Relaxed structures from a DFT study of the reaction O2* → 2 O* on Ir(111) precovered with 3.1 acac per nm²

They can include metastable forms and reference structures, such as a clean host or a free molecule. Learned potentials proposed many of the starting structures, and made any amorphous part.

A slab (C25H35Ir150O10), relaxed in rev-vdW-DF2 with the first 100 atoms held:
220
Lattice="13.643 0 0 -6.8215 11.8152 0 0 0 30" pbc="T T F"
Ir 1.364 0.788 6
Ir 4.093 0.788 6
Ir 6.821 0.788 6
Ir 9.55 0.788 6
Ir 12.279 0.788 6
Ir 0 3.151 6
Ir 2.729 3.151 6
Ir 5.457 3.151 6
Ir 8.186 3.151 6
Ir 10.914 3.151 6
Ir -1.364 5.514 6
Ir 1.364 5.514 6
Ir 4.093 5.514 6
Ir 6.822 5.514 6
Ir 9.55 5.514 6
Ir -2.729 7.877 6
Ir 0 7.877 6
Ir 2.729 7.877 6
Ir 5.457 7.877 6
Ir 8.186 7.877 6
Ir -4.093 10.24 6
Ir -1.364 10.24 6
Ir 1.364 10.24 6
Ir 4.093 10.24 6
Ir 6.822 10.24 6
Ir 0 0 8.228
Ir 2.729 0 8.228
Ir 5.457 0 8.228
Ir 8.186 0 8.228
Ir 10.914 0 8.228
Ir -1.364 2.363 8.228
Ir 1.364 2.363 8.228
Ir 4.093 2.363 8.228
Ir 6.822 2.363 8.228
Ir 9.55 2.363 8.228
Ir -2.729 4.726 8.228
Ir 0 4.726 8.228
Ir 2.729 4.726 8.228
Ir 5.457 4.726 8.228
Ir 8.186 4.726 8.228
Ir -4.093 7.089 8.228
Ir -1.364 7.089 8.228
Ir 1.364 7.089 8.228
Ir 4.093 7.089 8.228
Ir 6.821 7.089 8.228
Ir -5.457 9.452 8.228
Ir -2.729 9.452 8.228
Ir 0 9.452 8.228
Ir 2.729 9.452 8.228
Ir 5.457 9.452 8.228
Ir 0 1.575 10.456
Ir 2.729 1.575 10.456
Ir 5.457 1.575 10.456
Ir 8.186 1.575 10.456
Ir 10.914 1.575 10.456
Ir -1.364 3.938 10.456
Ir 1.364 3.938 10.456
Ir 4.093 3.938 10.456
Ir 6.822 3.938 10.456
Ir 9.55 3.938 10.456
Ir -2.729 6.301 10.456
Ir 0 6.301 10.456
Ir 2.729 6.301 10.456
Ir 5.457 6.301 10.456
Ir 8.186 6.301 10.456
Ir -4.093 8.665 10.456
Ir -1.364 8.665 10.456
Ir 1.364 8.665 10.456
Ir 4.093 8.665 10.456
Ir 6.821 8.665 10.456
Ir -5.457 11.027 10.456
Ir -2.729 11.027 10.456
Ir 0 11.027 10.456
Ir 2.729 11.027 10.456
Ir 5.457 11.027 10.456
Ir 1.364 0.788 12.684
Ir 4.093 0.788 12.684
Ir 6.821 0.788 12.684
Ir 9.55 0.788 12.684
Ir 12.279 0.788 12.684
Ir 0 3.151 12.684
Ir 2.729 3.151 12.684
Ir 5.457 3.151 12.684
Ir 8.186 3.151 12.684
Ir 10.914 3.151 12.684
Ir -1.364 5.514 12.684
Ir 1.364 5.514 12.684
Ir 4.093 5.514 12.684
Ir 6.822 5.514 12.684
Ir 9.55 5.514 12.684
Ir -2.729 7.877 12.684
Ir 0 7.877 12.684
Ir 2.729 7.877 12.684
Ir 5.457 7.877 12.684
Ir 8.186 7.877 12.684
Ir -4.093 10.24 12.684
Ir -1.364 10.24 12.684
Ir 1.364 10.24 12.684
Ir 4.093 10.24 12.684
Ir 6.822 10.24 12.684
Ir 1.362 2.377 14.902
Ir 4.096 2.368 14.869
Ir 6.826 2.382 14.898
Ir 9.56 2.367 14.916
Ir 12.265 2.363 14.907
Ir -0.001 4.724 14.929
Ir 2.723 4.739 14.896
Ir 5.462 4.74 14.893
Ir 8.183 4.733 14.935
Ir 10.912 4.719 14.918
Ir -1.358 7.082 14.885
Ir 1.377 7.078 14.895
Ir 6.81 7.082 14.906
Ir 9.538 7.1 14.923
Ir 0.021 9.443 14.889
Ir 2.735 9.43 14.944
Ir 8.182 9.444 14.948
Ir -2.733 9.462 14.897
Ir -4.094 11.807 14.893
Ir -1.367 11.812 14.871
Ir 1.385 11.807 14.892
Ir 4.096 11.796 14.935
Ir 6.817 11.802 14.915
Ir 4.088 7.091 14.966
Ir 5.458 9.433 14.955
Ir 0.023 1.57 17.034
Ir 2.748 1.599 17.049
Ir 5.454 1.572 17.047
Ir 8.148 1.551 17.044
Ir 4.082 3.912 17.037
Ir -1.357 8.671 17.017
Ir -0.017 11.053 17.038
Ir 10.905 1.595 17.148
Ir 1.358 3.901 17.122
Ir 6.82 3.901 17.112
Ir -1.376 3.968 17.126
Ir 9.55 3.972 17.115
Ir -2.721 6.318 17.061
Ir 5.44 6.252 17.142
Ir -4.055 8.673 17.123
Ir 1.317 8.679 17.085
Ir 6.85 8.654 17.111
Ir -5.462 11.052 17.108
Ir -2.705 11.052 17.133
Ir 2.698 11.051 17.122
Ir 5.461 11.055 17.122
Ir -0.014 6.348 17.171
Ir 2.72 6.262 17.169
Ir 8.178 6.325 17.202
Ir 4.084 8.674 17.194
C 0.678 6.939 19.11
C 7.393 6.872 19.143
O 7.14 8.235 19.081
O 0.932 8.302 19.063
O 6.575 3.85 19.201
O 1.507 3.908 19.231
C 2.083 6.225 19.203
C 5.988 6.167 19.193
O -3.679 8.764 19.246
O 2.49 10.811 19.225
O 5.634 10.837 19.212
C 10.874 1.761 19.296
O -1.278 3.654 19.272
O 9.425 3.683 19.256
C 4.08 8.996 19.331
C -2.839 11.02 19.265
O -5.229 11.374 19.258
C -4.065 11.814 19.533
C 9.644 2.502 19.649
C 12.072 2.512 19.714
H -1.967 11.51 19.72
H 10.866 0.765 19.752
C 6.065 4.842 19.79
C 1.942 4.923 19.837
H 5.332 6.801 19.805
H 2.724 6.863 19.827
C -3.003 9.657 19.801
C 2.919 9.802 19.839
C 5.23 9.824 19.833
H 4.09 8.051 19.888
H -1.277 7.13 19.972
H 2.104 1.942 20.179
C -0.331 6.621 20.201
H 9.276 6.997 20.201
H 3.874 1.673 20.302
H -0.541 5.545 20.255
C 8.303 6.512 20.31
H 8.562 0.827 20.427
H -0.257 0.99 20.397
C 2.884 1.211 20.416
H 8.459 5.427 20.358
C 8.716 1.891 20.662
H 7.759 2.423 20.669
C -0.722 1.911 20.796
H -1.27 9.374 20.992
H 0.061 2.611 21.104
C -2.366 9.358 21.128
C 5.663 4.614 21.221
H 0.038 6.98 21.183
C 2.373 9.574 21.222
C 5.802 9.62 21.209
H 6.877 9.84 21.177
C 2.162 4.759 21.32
H 7.839 6.864 21.254
H 1.326 9.899 21.259
H 5.272 3.596 21.357
H 2.765 0.885 21.469
H 2.741 3.85 21.531
H -2.667 8.373 21.503
H 2.443 8.518 21.512
H 4.929 5.354 21.559
H 5.64 8.596 21.569
H 12.301 1.616 21.659
H 9.188 1.948 21.662
H 1.179 4.647 21.806
H 2.661 5.631 21.759
H 6.561 4.72 21.854
H -2.617 10.142 21.859
H 5.322 10.321 21.917
H 2.952 10.168 21.952
